Relaxed crystal structures

FeGa2(PO4)3 (C2), relaxed in r2SCAN+U:
{"group": "C2", "cell": {"a": 8.647, "b": 4.902, "c": 11.158, "beta": 90.45}, "sites": [["Fe", "2a", 0, -0.0052, 0], ["Ga", "4c", 0.2304, 0.3174, 0.6643], ["P", "2b", 0, 0.0014, 0.5], ["P", "4c", 0.2273, 0.3177, 0.1705], ["O", "4c", 0.0491, 0.1829, 0.6058], ["O", "4c", 0.0701, 0.2051, 0.13], ["O", "4c", 0.1328, 0.816, 0.4596], ["O", "4c", 0.1599, 0.7906, 0.9345], ["O", "4c", 0.2081, 0.6635, 0.7203], ["O", "4c", 0.2055, 0.6178, 0.2061]]}
